Relaxed structures: Si0.125Ge0.875/Ge on Si(001)

Each layer is strained to the substrate's lattice, and an alloy is one quasirandom cell.

A superlattice of the two layers (Ge89Si7), relaxed in r2SCAN:
96
Lattice="7.682 0 0 0 7.682 0 0 0 34.7018" pbc="T T T"
Si 0.026 0.007 0.737
Ge 3.813 0.001 0.73
Ge 0.001 3.836 0.715
Ge 3.84 3.84 0.703
Si 1.897 0.007 2.133
Ge 5.786 0.006 2.132
Ge 1.924 3.837 2.158
Ge 5.757 3.836 2.158
Ge 1.943 1.888 3.586
Ge 5.737 1.914 3.61
Ge 1.917 5.796 3.563
Ge 5.764 5.768 3.587
Ge 0.004 1.917 5.027
Si 3.835 1.913 5.021
Ge 0.005 5.765 5.034
Ge 3.835 5.769 5.024
Ge 3.836 3.813 6.447
Ge 0.001 0.006 6.483
Ge 3.84 0.029 6.452
Ge 0.004 3.835 6.478
Ge 1.929 0.009 7.918
Ge 5.753 0.009 7.917
Ge 1.925 3.832 7.923
Ge 5.757 3.832 7.922
Ge 1.943 1.917 9.387
Ge 5.74 1.913 9.392
Ge 1.92 5.765 9.357
Ge 5.762 5.769 9.362
Ge 0.004 1.889 10.827
Si 3.838 1.914 10.802
Ge 0.004 5.794 10.827
Ge 3.838 5.766 10.804
Ge 3.814 0.028 12.236
Ge 0 3.838 12.244
Ge 3.841 3.812 12.214
Si 0.024 0.006 12.266
Si 1.903 0.011 13.654
Ge 5.779 0.01 13.654
Ge 1.929 3.831 13.679
Ge 5.752 3.83 13.68
Ge 1.945 1.887 15.113
Ge 5.735 1.913 15.139
Ge 1.922 5.795 15.077
Ge 5.758 5.768 15.103
Si 3.834 1.909 16.549
Ge 0.006 5.766 16.543
Ge 3.834 5.772 16.545
Ge 0.005 1.916 16.553
Ge 3.84 0.027 17.984
Ge 0.006 3.842 17.993
Ge 3.834 3.814 17.964
Ge 0.001 7.681 18.003
Ge 1.925 0.003 19.447
Ge 5.757 0.003 19.444
Ge 1.927 3.837 19.442
Ge 5.754 3.837 19.431
Ge 1.922 1.921 20.9
Ge 5.76 1.923 20.896
Ge 1.925 5.76 20.894
Ge 5.757 5.759 20.89
Ge -0.001 5.76 22.344
Ge -0.001 1.922 22.35
Ge 3.842 1.921 22.352
Ge 3.842 5.76 22.351
Ge 3.842 -0.001 23.804
Ge 0 3.842 23.803
Ge 3.841 3.841 23.805
Ge -0.001 7.68 23.801
Ge 1.92 0 25.257
Ge 5.762 -0.001 25.258
Ge 1.92 3.841 25.257
Ge 5.762 3.841 25.257
Ge 1.921 1.921 26.712
Ge 5.761 1.921 26.711
Ge 1.921 5.76 26.712
Ge 5.761 5.761 26.711
Ge -0.001 1.922 28.164
Ge 3.842 1.923 28.168
Ge -0.001 5.76 28.164
Ge 3.842 5.759 28.167
Ge 0 0 29.614
Ge 3.843 3.841 29.628
Ge 7.681 3.841 29.62
Ge 3.841 7.681 29.618
Ge 1.916 3.843 31.076
Ge 5.767 3.843 31.086
Ge 1.919 7.68 31.068
Ge 5.764 7.68 31.068
Ge 1.913 1.915 32.521
Ge 5.77 1.909 32.529
Ge 1.914 5.767 32.528
Ge 5.769 5.772 32.536
Ge 0.005 1.889 33.993
Ge 3.837 1.912 33.964
Ge 0.005 5.794 34.003
Ge 3.837 5.769 33.971
